Relaxed structures: β-Al0.5In0.5GaO3/β-In0.5Ga1.5O3 on β-Al0.25In0.5Ga1.25O3(010)

Each layer is strained to the substrate's lattice, and an alloy is one ordered cell. In a superlattice, the layers' middles were held while the interfaces relaxed.

A superlattice of the two layers (7 Al, 35 Ga, 14 In and 84 O atoms), relaxed in r2SCAN:
140
Lattice="5.89 0 0 -2.7976 12.2465 0 0 0 21.831" pbc="T T T"
Ga 4.41 1.046 0.017
O 2.762 1.954 0.048
O 0.33 10.293 0.048
Ga -1.317 11.2 0.017
O 0.187 1.861 0.055
O 2.906 10.385 0.055
O 1.514 3.797 1.541
O 4.384 4.038 1.538
Ga 0.053 4.941 1.531
Ga 3.039 7.306 1.531
O -1.292 8.209 1.538
O 1.579 8.449 1.541
O 4.381 0.025 1.553
Al 1.363 1.818 1.569
Al 1.73 10.428 1.569
O -1.288 12.221 1.553
Ga 4.418 1.045 3.093
O 0.208 1.846 3.099
O 2.751 1.945 3.094
In 3.003 4.129 3.087
O 0.155 5.947 3.086
O 2.938 6.3 3.086
In 0.09 8.117 3.088
O 0.342 10.301 3.094
O 2.885 10.401 3.099
Ga -1.325 11.201 3.093
O 4.384 0.033 4.636
Al 1.347 1.806 4.636
O 1.505 3.784 4.636
O 4.385 4.024 4.636
Ga 0.049 4.938 4.636
Ga 3.043 7.309 4.636
O -1.293 8.222 4.636
O 1.588 8.462 4.636
Al 1.746 10.44 4.636
O -1.291 12.214 4.636
Ga 4.415 1.043 6.181
O 0.207 1.841 6.181
O 2.749 1.94 6.181
In 3 4.118 6.181
O 0.155 5.952 6.181
O 2.938 6.294 6.181
In 0.092 8.128 6.181
O 0.343 10.306 6.181
O 2.885 10.406 6.181
Ga -1.323 11.204 6.181
O 4.376 0.02 7.72
Al 1.357 1.811 7.709
O 1.511 3.795 7.729
O 4.384 4.044 7.728
Ga 0.054 4.943 7.733
Ga 3.043 7.307 7.732
O -1.293 8.224 7.731
O 1.584 8.459 7.73
Al 1.742 10.431 7.719
O -1.294 12.21 7.73
O 0.174 1.86 9.214
O 2.76 1.954 9.22
Ga 4.402 1.03 9.261
In 3.011 4.133 9.282
O 0.148 5.957 9.283
O 2.936 6.306 9.288
In 0.086 8.122 9.284
O 0.339 10.301 9.276
O 2.873 10.399 9.268
Ga -1.333 11.185 9.265
O 4.382 0.036 10.825
Ga 1.319 1.825 10.809
O 1.529 3.857 10.838
O 4.392 4.034 10.839
Ga 0.045 4.968 10.846
Ga 3.035 7.31 10.845
O -1.293 8.211 10.839
O 1.574 8.454 10.835
Al 1.725 10.43 10.807
O -1.292 12.173 10.826
O 0.327 10.293 12.338
O 2.892 10.383 12.333
Ga 4.395 1.029 12.384
O 0.153 1.879 12.388
O 2.771 1.962 12.395
In 3.022 4.134 12.404
O 0.14 5.96 12.407
O 2.944 6.304 12.401
In 0.077 8.123 12.401
Ga -1.327 11.182 12.38
Ga 1.763 10.417 13.948
O 4.38 0.074 13.968
Ga 1.34 1.823 13.956
O 1.539 3.861 13.968
O 4.392 4.047 13.969
Ga 0.053 4.963 13.969
Ga 3.045 7.286 13.97
O -1.3 8.22 13.965
O 1.556 8.393 13.967
O -1.302 12.153 13.957
Ga 4.407 1.05 15.538
O 0.167 1.887 15.538
O 2.776 1.969 15.538
In 3.027 4.142 15.538
O 0.141 5.945 15.538
O 2.951 6.301 15.538
In 0.065 8.105 15.538
O 0.317 10.278 15.538
O 2.926 10.359 15.538
Ga -1.314 11.196 15.538
O 4.385 0.079 17.111
Ga 1.343 1.834 17.111
O 1.543 3.865 17.111
O 4.391 4.046 17.111
Ga 0.052 4.964 17.111
Ga 3.04 7.282 17.111
O -1.298 8.201 17.111
O 1.549 8.382 17.111
Ga 1.749 10.412 17.111
O -1.293 12.167 17.111
Ga 4.404 1.048 18.685
O 0.167 1.882 18.691
O 2.773 1.963 18.687
In 3.024 4.13 18.681
O 0.141 5.952 18.679
O 2.951 6.295 18.68
In 0.068 8.116 18.681
O 0.32 10.283 18.687
O 2.926 10.365 18.691
Ga -1.311 11.198 18.685
Ga 0.048 4.963 20.244
Ga 3.044 7.284 20.244
O 4.387 0.087 20.264
Ga 1.324 1.821 20.281
O 1.533 3.851 20.252
O 4.392 4.033 20.251
O -1.3 8.214 20.251
O 1.56 8.396 20.252
Ga 1.769 10.426 20.281
O -1.294 12.159 20.264
In 3.013 4.129 21.811
O 0.148 5.95 21.809
O 2.945 6.297 21.809
In 0.079 8.119 21.811
